Relaxed crystal structures

Ca2Au2Al (C2/c), relaxed in r2SCAN:
{"group": "C2/c", "cell": {"a": 10.332, "b": 5.834, "c": 7.942, "beta": 103.21}, "sites": [["Ca", "8f", 0.1514, 0.1324, 0.1513], ["Au", "8f", 0.1284, 0.3616, 0.5018], ["Al", "4e", 0, 0.6287, 0.25]]}

Mg5Au4Ge (P4/mmm), relaxed in r2SCAN:
{"group": "P4/mmm", "cell": {"a": 3.266, "c": 16.677}, "sites": [["Mg", "1a", 0, 0, 0], ["Mg", "2g", 0, 0, 0.1965], ["Mg", "2g", 0, 0, 0.3925], ["Au", "2h", 0.5, 0.5, 0.0981], ["Au", "2h", 0.5, 0.5, 0.2947], ["Ge", "1d", 0.5, 0.5, 0.5]]}

Ho2Au3 (I4/mmm), relaxed in r2SCAN:
{"group": "I4/mmm", "cell": {"a": 3.665, "c": 15.863}, "sites": [["Ho", "4e", 0, 0, 0.3901], ["Au", "2a", 0, 0, 0], ["Au", "4e", 0, 0, 0.2002]]}

HfAu4 (I4/m), relaxed in r2SCAN:
{"group": "I4/m", "cell": {"a": 6.646, "c": 4.034}, "sites": [["Hf", "2a", 0, 0, 0], ["Au", "8h", 0.2052, 0.3944, 0]]}

TaAu4 (I4/mmm), relaxed in PBEsol:
{"group": "I4/mmm", "cell": {"a": 2.903, "c": 20.187}, "sites": [["Ta", "2a", 0, 0, 0], ["Au", "4e", 0, 0, 0.1996], ["Au", "4e", 0, 0, 0.403]]}

Li3AuBi (P21/m), relaxed in r2SCAN:
{"group": "P2_1/m", "cell": {"a": 4.973, "b": 4.7, "c": 8.29, "beta": 108.09}, "sites": [["Li", "2e", 0.1329, 0.25, 0.0762], ["Li", "2e", 0.291, 0.25, 0.5073], ["Li", "2e", 0.7179, 0.25, 0.2561], ["Au", "2e", 0.5221, 0.25, 0.9068], ["Bi", "2e", 0.8842, 0.25, 0.6946]]}

Li3AuBi (R3m), relaxed in r2SCAN:
{"group": "R3m", "cell": {"a": 4.663, "c": 14.919}, "sites": [["Bi", "3a", 0, 0, 0], ["Au", "3a", 0, 0, 0.1931], ["Li", "3a", 0, 0, 0.3752], ["Li", "3a", 0, 0, 0.5878], ["Li", "3a", 0, 0, 0.7962]]}

Ba6Au3In (P21/m), relaxed in r2SCAN:
{"group": "P2_1/m", "cell": {"a": 13.648, "b": 4.753, "c": 14.086, "beta": 108.67}, "sites": [["Ba", "2e", 0.0254, 0.25, 0.3881], ["Ba", "2e", 0.1079, 0.25, 0.9453], ["Ba", "2e", 0.3746, 0.25, 0.5338], ["Ba", "2e", 0.5758, 0.25, 0.9075], ["Ba", "2e", 0.7043, 0.25, 0.2452], ["Ba", "2e", 0.7741, 0.25, 0.7342], ["Au", "2e", 0.0554, 0.25, 0.1637], ["Au", "2e", 0.3401, 0.25, 0.9209], ["Au", "2e", 0.8163, 0.25, 0.4991], ["In", "2e", 0.4479, 0.25, 0.2961]]}

Ba6Au3In (Amm2), relaxed in r2SCAN:
{"group": "Amm2", "cell": {"a": 4.749, "b": 12.813, "c": 12.787}, "sites": [["Ba", "4d", 0, 0.2562, 0.25], ["Ba", "4e", 0.5, 0.1605, -0.0023], ["Ba", "2b", 0.5, 0, 0.3548], ["Ba", "2b", 0.5, 0, 0.6623], ["Au", "4d", 0, 0.1334, 0.5037], ["Au", "2a", 0, 0, 0.8735], ["In", "2a", 0, 0, 0.136]]}
